Relaxed structures: I4/mmm K2HgO2(001) on F-43m InP(100)

5 cells of K2HgO2(001) on 4 of InP(100), with [120] along [01-1]; the film is strained by −3.5% and −3.5% in the plane and +1.7% along its normal. The learned potential PET-MAD placed the film on the substrate, for up to three pairs of terminations. DFT then relaxed up to 6 Å on each side of the interface, with the rest of the substrate held and the rest of the film rigid, and the same atoms of each slab alone.

The interface (15 Hg, 32 In, 30 K, 30 O and 32 P atoms), relaxed in r2SCAN+rVV10:
139
Lattice="0 8.3241 0 -8.3241 0 0 0 0 57.6" pbc="T T F"
In -0.001 0.005 7.166
In -4.163 4.167 7.166
P -4.161 1.784 7.371
P 0.001 2.387 7.374
P -8.323 5.946 7.371
P -4.161 6.549 7.374
In -6.242 2.08 8.926
In -2.084 2.08 8.927
In -6.247 6.242 8.927
In -2.08 6.242 8.926
P -6.236 4.16 10.415
P -2.088 4.161 10.415
P -6.25 8.323 10.415
P -2.074 8.322 10.415
In -4.162 0 11.878
In 0 0 11.878
In -4.162 4.162 11.878
In 0 4.162 11.878
P -4.162 2.081 13.35
P 0 2.081 13.35
P -4.162 6.243 13.35
P 0 6.243 13.35
In -6.243 2.081 14.821
In -2.081 2.081 14.821
In -6.243 6.243 14.821
In -2.081 6.243 14.821
P -6.243 0 16.293
P -2.081 0 16.293
P -6.243 4.162 16.293
P -2.081 4.162 16.293
In -4.162 0 17.764
In 0 0 17.764
In -4.162 4.162 17.764
In 0 4.162 17.764
P -4.162 2.081 19.236
P 0 2.081 19.236
P -4.162 6.243 19.236
P 0 6.243 19.236
In -6.243 2.081 20.707
In -2.081 2.081 20.707
In -6.243 6.243 20.707
In -2.081 6.243 20.707
P -6.243 0 22.179
P -2.081 0 22.179
P -6.243 4.162 22.179
P -2.081 4.162 22.179
In -4.162 0 23.65
In 0 0 23.65
In -4.162 4.162 23.65
In 0 4.162 23.65
P -4.173 2.071 25.088
P -4.148 6.253 25.089
P -0.007 2.088 25.15
P 0 6.236 25.152
In -6.199 1.973 26.61
In -2.147 2.042 26.603
In -6.178 6.283 26.596
In -2.129 6.353 26.622
P -5.926 4.129 28.115
In -8.317 4.158 28.074
P -2.384 4.194 28.12
P -1.847 0.048 28.18
P -6.503 8.279 28.164
In -4.18 0.021 29.046
O -4.221 0.064 31.114
K -3.329 2.8 31.113
K -5.147 5.645 31.117
K -6.952 0.951 31.195
K -1.502 7.501 31.249
K -0.079 4.23 31.56
O -1.061 1.742 31.929
O -5.87 3.235 31.93
O -2.609 5.212 31.931
O -7.391 6.718 31.936
Hg -4.231 0.065 33.156
Hg -0.981 1.722 33.884
Hg -5.865 3.325 33.883
Hg -2.617 5.13 33.885
Hg -7.485 6.741 33.89
O -4.243 0.069 35.115
O -0.907 1.718 35.853
O -5.888 3.407 35.853
O -2.595 5.058 35.855
O -7.575 6.747 35.858
K -6.738 0.903 36.213
K -3.408 2.567 36.213
K -0.078 4.232 36.213
K -5.073 5.897 36.213
K -1.743 7.562 36.213
K -4.241 0.071 38.45
K -0.911 1.736 38.45
K -5.906 3.401 38.45
K -2.576 5.065 38.45
K -7.571 6.73 38.45
O -6.739 0.902 38.903
O -3.409 2.567 38.903
O -0.079 4.232 38.903
O -5.074 5.897 38.903
O -1.744 7.562 38.903
Hg -6.739 0.903 40.89
Hg -3.41 2.567 40.89
Hg -0.08 4.232 40.89
Hg -5.075 5.897 40.89
Hg -1.745 7.562 40.89
O -6.738 0.902 42.876
O -3.409 2.567 42.876
O -0.079 4.231 42.876
O -5.074 5.896 42.876
O -1.744 7.561 42.876
K -4.24 0.07 43.325
K -0.911 1.735 43.325
K -5.905 3.4 43.325
K -2.576 5.065 43.325
K -7.57 6.729 43.325
K -6.738 0.903 45.562
K -3.409 2.568 45.562
K -0.079 4.233 45.562
K -5.073 5.898 45.562
K -1.744 7.563 45.562
O -4.245 0.07 46.01
O -0.916 1.734 46.01
O -5.91 3.399 46.01
O -2.581 5.064 46.01
O -7.575 6.729 46.01
Hg -4.239 0.07 47.982
Hg -0.909 1.735 47.982
Hg -5.904 3.4 47.982
Hg -2.574 5.065 47.982
Hg -7.568 6.729 47.982
O -4.234 0.068 49.956
O -0.905 1.733 49.956
O -5.899 3.398 49.956
O -2.57 5.063 49.956
O -7.564 6.728 49.956
K -6.732 0.902 50.451
K -3.402 2.567 50.451
K -0.073 4.232 50.451
K -5.067 5.897 50.451
K -1.738 7.561 50.451

The strained slab of I4/mmm K2HgO2(001) alone (15 Hg, 30 K and 30 O atoms), relaxed in r2SCAN+rVV10:
75
Lattice="0 8.3241 0 -8.3241 0 0 0 0 33.6" pbc="T T F"
K -6.732 0.909 7.259
K -3.403 2.574 7.259
K -0.073 4.239 7.26
K -5.068 5.903 7.26
K -1.738 7.568 7.259
O -4.234 0.077 7.727
O -0.905 1.741 7.727
O -5.9 3.406 7.727
O -2.57 5.071 7.728
O -7.564 6.736 7.728
Hg -4.239 0.075 9.697
Hg -0.909 1.74 9.697
Hg -5.904 3.405 9.698
Hg -2.574 5.069 9.698
Hg -7.568 6.735 9.698
O -4.243 0.073 11.666
O -0.913 1.738 11.666
O -5.907 3.403 11.666
O -2.578 5.068 11.667
O -7.572 6.733 11.667
K -6.739 0.906 12.126
K -3.41 2.571 12.126
K -0.08 4.236 12.126
K -5.075 5.901 12.126
K -1.745 7.565 12.126
K -4.243 0.074 14.363
K -0.913 1.739 14.363
K -5.908 3.404 14.363
K -2.578 5.069 14.363
K -7.572 6.734 14.363
O -6.74 0.906 14.816
O -3.411 2.571 14.816
O -0.081 4.236 14.816
O -5.075 5.9 14.816
O -1.746 7.565 14.816
Hg -6.741 0.906 16.802
Hg -3.411 2.571 16.802
Hg -0.082 4.236 16.802
Hg -5.076 5.901 16.802
Hg -1.747 7.565 16.802
O -6.74 0.905 18.789
O -3.41 2.57 18.789
O -0.081 4.235 18.789
O -5.075 5.899 18.789
O -1.746 7.564 18.789
K -4.242 0.074 19.238
K -0.913 1.738 19.238
K -5.907 3.403 19.238
K -2.577 5.068 19.238
K -7.572 6.733 19.238
K -6.74 0.907 21.475
K -3.41 2.572 21.475
K -0.081 4.236 21.475
K -5.075 5.901 21.475
K -1.746 7.566 21.475
O -4.247 0.073 21.923
O -0.917 1.738 21.923
O -5.912 3.402 21.923
O -2.582 5.067 21.923
O -7.577 6.732 21.923
Hg -4.241 0.074 23.895
Hg -0.911 1.738 23.895
Hg -5.905 3.403 23.895
Hg -2.576 5.068 23.895
Hg -7.57 6.733 23.895
O -4.236 0.072 25.869
O -0.907 1.737 25.869
O -5.901 3.401 25.869
O -2.571 5.066 25.869
O -7.566 6.731 25.869
K -6.734 0.905 26.363
K -3.404 2.57 26.363
K -0.074 4.235 26.363
K -5.069 5.9 26.363
K -1.739 7.565 26.363

The interface (15 Hg, 32 In, 30 K, 30 O and 32 P atoms), relaxed in r2SCAN+rVV10:
139
Lattice="0 8.3241 0 -8.3241 0 0 0 0 60.48" pbc="T T F"
P -4.158 2.026 7.221
P -8.32 6.188 7.221
In -5.768 2.087 9.043
In -1.606 6.25 9.043
In -2.56 2.091 9.053
In -6.722 6.253 9.053
P -6.248 0.008 10.455
P -2.081 0.005 10.451
P -6.243 4.167 10.451
P -2.086 4.17 10.455
In -0.002 4.137 11.946
In -4.164 8.3 11.946
In -0.003 0.025 11.95
In -4.165 4.187 11.95
P -4.162 2.081 13.414
P 0 2.081 13.414
P -4.162 6.243 13.414
P 0 6.243 13.414
In -6.243 2.081 14.886
In -2.081 2.081 14.886
In -6.243 6.243 14.886
In -2.081 6.243 14.886
P -6.243 0 16.357
P -2.081 0 16.357
P -6.243 4.162 16.357
P -2.081 4.162 16.357
In -4.162 0 17.829
In 0 0 17.829
In -4.162 4.162 17.829
In 0 4.162 17.829
P -4.162 2.081 19.3
P 0 2.081 19.3
P -4.162 6.243 19.3
P 0 6.243 19.3
In -6.243 2.081 20.772
In -2.081 2.081 20.772
In -6.243 6.243 20.772
In -2.081 6.243 20.772
P -6.243 0 22.243
P -2.081 0 22.243
P -6.243 4.162 22.243
P -2.081 4.162 22.243
In -4.162 0 23.715
In 0 0 23.715
In -4.162 4.162 23.715
In 0 4.162 23.715
P -4.162 2.081 25.186
P 0 2.081 25.186
P -4.162 6.243 25.186
P 0 6.243 25.186
In -6.23 2.083 26.644
In -6.254 6.235 26.637
In -2.101 2.083 26.69
In -2.063 6.24 26.692
P -6.252 4.164 28.102
P -6.237 8.316 28.085
P -2.089 -0.001 28.218
P -2.095 4.16 28.226
In -8.267 0.42 29.565
In -8.283 3.71 29.586
In -4.233 4.605 29.602
In -4.224 7.88 29.591
P -7.749 2.053 31.305
P -4.675 6.25 31.362
K -4.448 0.416 34.025
K -6.122 3.775 33.985
K -7.76 7.127 34.005
K -1.128 2.115 34.138
K -2.784 5.44 34.078
O -3.638 2.929 34.638
O -6.922 1.271 34.673
O -0.272 4.635 34.651
O -5.3 6.266 34.68
O -1.944 7.929 34.668
Hg -6.932 1.268 36.628
Hg -3.638 2.929 36.597
Hg -0.274 4.619 36.608
Hg -5.291 6.26 36.634
Hg -1.947 7.923 36.624
O -6.947 1.263 38.6
O -3.622 2.928 38.57
O -0.285 4.595 38.58
O -5.282 6.257 38.606
O -1.952 7.921 38.596
K -4.45 0.431 39.035
K -1.12 2.096 39.035
K -6.114 3.761 39.035
K -2.785 5.426 39.035
K -7.779 7.091 39.035
K -6.947 1.265 41.272
K -3.618 2.929 41.272
K -0.288 4.594 41.272
K -5.282 6.259 41.272
K -1.953 7.924 41.272
O -4.45 0.431 41.725
O -1.121 2.096 41.725
O -6.115 3.761 41.725
O -2.786 5.426 41.725
O -7.78 7.091 41.725
Hg -4.451 0.431 43.712
Hg -1.122 2.096 43.712
Hg -6.116 3.761 43.712
Hg -2.786 5.426 43.712
Hg -7.781 7.091 43.712
O -4.45 0.431 45.699
O -1.121 2.095 45.699
O -6.115 3.76 45.699
O -2.785 5.425 45.699
O -7.78 7.09 45.699
K -6.947 1.264 46.148
K -3.617 2.929 46.148
K -0.288 4.594 46.148
K -5.282 6.258 46.148
K -1.952 7.923 46.148
K -4.45 0.432 48.384
K -1.121 2.097 48.384
K -6.115 3.762 48.384
K -2.785 5.427 48.384
K -7.78 7.091 48.384
O -6.952 1.263 48.832
O -3.622 2.928 48.832
O -0.292 4.593 48.832
O -5.287 6.258 48.832
O -1.957 7.923 48.832
Hg -6.945 1.264 50.804
Hg -3.616 2.929 50.804
Hg -0.286 4.594 50.804
Hg -5.28 6.258 50.804
Hg -1.951 7.923 50.804
O -6.941 1.262 52.778
O -3.611 2.927 52.778
O -0.282 4.592 52.778
O -5.276 6.257 52.778
O -1.946 7.921 52.778
K -4.444 0.431 53.273
K -1.114 2.096 53.273
K -6.109 3.761 53.273
K -2.779 5.426 53.273
K -7.773 7.09 53.273
